Relaxed structures from a DFT study of the aqueous oxidation of the Si-Si bond of SiF2-Si on an edge of a ten-atom cage cut from silicon and capped with H, as on a (100) face (a cluster model of silicon) by HO2⁻; 3 further explicit waters, multistep oxidation

They can include metastable forms and fragments. Learned potentials proposed many of the starting structures.

The reactants' complex (2 F, 21 H, 5 O and 10 Si atoms, charge -1, singlet), relaxed in B3LYP-D4 in a continuum of water:
38
pbc="F F F"
F 0.801 -2.111 -1.908
Si 1.149 -1.579 -0.414
F 2.3 -2.659 0.035
Si 2.193 0.519 -0.375
Si 0.674 2.296 -0.44
Si -1.008 1.975 1.155
Si 0.043 2.049 3.257
Si 1.602 0.3 3.424
Si 3.223 0.552 1.741
Si 0.487 -1.758 3.2
Si -0.606 -1.85 1.118
Si -2.129 -0.078 1.071
O -1.062 0.126 -1.725
O -2.09 1.067 -2.168
O -1.04 -1.76 -4.929
O 0.488 0.314 -3.81
O -2.239 -2.088 -2.407
H 3.223 0.592 -1.45
H 0.198 2.636 -1.8
H 1.454 3.481 0.037
H -1.998 3.09 1.085
H -0.964 1.916 4.347
H 0.745 3.35 3.444
H 2.273 0.344 4.757
H 3.927 1.851 1.936
H 4.234 -0.537 1.842
H -0.511 -1.893 4.297
H 1.46 -2.879 3.324
H -1.253 -3.179 0.927
H -2.893 -0.177 2.353
H -3.153 -0.182 -0.001
H -2.823 0.887 -1.554
H -0.465 -1.009 -4.658
H -1.54 -1.96 -4.105
H -0.085 0.268 -2.971
H 0.345 1.202 -4.166
H -1.774 -1.233 -2.1
H -3.185 -1.887 -2.371

The products' complex (2 F, 21 H, 5 O and 10 Si atoms, charge -1, singlet), relaxed in B3LYP-D4 in a continuum of water:
38
pbc="F F F"
F -1.165 1.815 -1.621
Si -1.014 0.066 -1.619
F -0.877 -1.674 -1.725
Si 1.26 0.301 -2.163
Si 2.323 1.701 -0.603
Si 2.505 0.77 1.549
Si 3.502 -1.35 1.407
Si 2.211 -2.723 0.006
Si 2.313 -1.79 -2.146
Si 0.066 -2.905 0.948
Si -0.996 -0.844 1.356
Si 0.442 0.503 2.636
O -2.327 0.032 -2.676
O -1.382 0.01 0.003
O -4.16 1.871 1.036
O -1.818 3.237 0.578
O -4.696 1.184 -1.643
H 1.444 0.947 -3.499
H 1.611 3.007 -0.509
H 3.715 2 -1.052
H 3.369 1.667 2.374
H 3.608 -1.944 2.77
H 4.885 -1.23 0.862
H 2.823 -4.087 -0.014
H 3.761 -1.683 -2.497
H 1.696 -2.71 -3.142
H 0.274 -3.503 2.303
H -0.787 -3.858 0.188
H -2.258 -1.098 2.109
H -0.182 1.838 2.873
H 0.687 -0.12 3.969
H -1.161 3.105 1.277
H -3.866 0.803 -2.001
H -3.954 1.075 1.549
H -3.3 2.351 0.953
H -1.495 2.705 -0.183
H -4.495 1.394 -0.704
H -2.561 -0.867 -2.95

An intermediate (2 F, 21 H, 5 O and 10 Si atoms, charge -1, singlet), relaxed in B3LYP-D4 in a continuum of water:
38
pbc="F F F"
F -0.445 -2.079 -2.691
Si -1.042 -0.796 -1.673
F -2.327 -0.646 -2.726
Si 1.076 0.281 -1.755
Si 1.434 1.479 0.229
Si 1.162 0.049 2.073
Si 2.803 -1.625 1.919
Si 2.477 -2.867 -0.047
Si 2.715 -1.393 -1.861
Si 0.351 -3.866 0.052
Si -1.315 -2.217 0.187
Si -0.911 -1.051 2.181
O -2.935 0.689 -0.353
O -1.552 0.716 -0.839
O -1.84 4.639 0.026
O -1.518 3.062 -2.17
O -2.663 2.555 1.595
H 1.237 1.19 -2.931
H 0.535 2.659 0.345
H 2.834 1.998 0.298
H 1.378 0.818 3.336
H 2.726 -2.522 3.108
H 4.164 -1.015 1.912
H 3.524 -3.93 -0.128
H 4.086 -0.806 -1.784
H 2.64 -2.143 -3.146
H 0.332 -4.754 1.251
H 0.154 -4.744 -1.136
H -2.647 -2.892 0.261
H -1.997 -0.088 2.505
H -0.832 -2.004 3.327
H -1.539 2.169 -1.735
H -2.325 3.341 1.094
H -0.96 4.966 0.268
H -1.701 4.125 -0.811
H -2.282 3.075 -2.764
H -1.932 2.292 2.176
H -2.865 1.332 0.403

An intermediate (2 F, 21 H, 5 O and 10 Si atoms, charge -1, singlet), relaxed in B3LYP-D4 in a continuum of water:
38
pbc="F F F"
F -0.227 0.169 -3.158
Si 0.172 -0.615 -1.69
F 0.589 -1.981 -2.517
Si -1.982 -0.359 -0.756
Si -2.793 1.675 -1.599
Si -1.297 3.409 -1.07
Si -1.212 3.561 1.272
Si -0.372 1.555 2.157
Si -1.848 -0.179 1.58
Si 1.797 1.269 1.304
Si 1.729 1.017 -1.027
Si 0.883 3.041 -1.871
O 2.008 -2.139 -0.002
O 0.631 -1.647 -0.054
O 1.805 -4.664 -0.686
O -0.675 -3.903 0.153
O 2.153 -2.734 2.563
H -2.897 -1.474 -1.141
H -4.11 2.006 -0.983
H -3 1.591 -3.071
H -1.821 4.694 -1.623
H -0.335 4.695 1.68
H -2.576 3.831 1.811
H -0.305 1.67 3.645
H -3.188 0.163 2.14
H -1.424 -1.461 2.204
H 2.483 0.141 1.987
H 2.56 2.508 1.634
H 3.098 0.791 -1.576
H 0.885 3.056 -3.361
H 1.72 4.191 -1.42
H 0.067 -2.48 0.075
H 1.952 -3.68 -0.497
H 1.871 -4.757 -1.648
H 0.12 -4.414 -0.143
H -0.829 -4.173 1.072
H 2.25 -1.891 3.027
H 2.118 -2.481 1.588
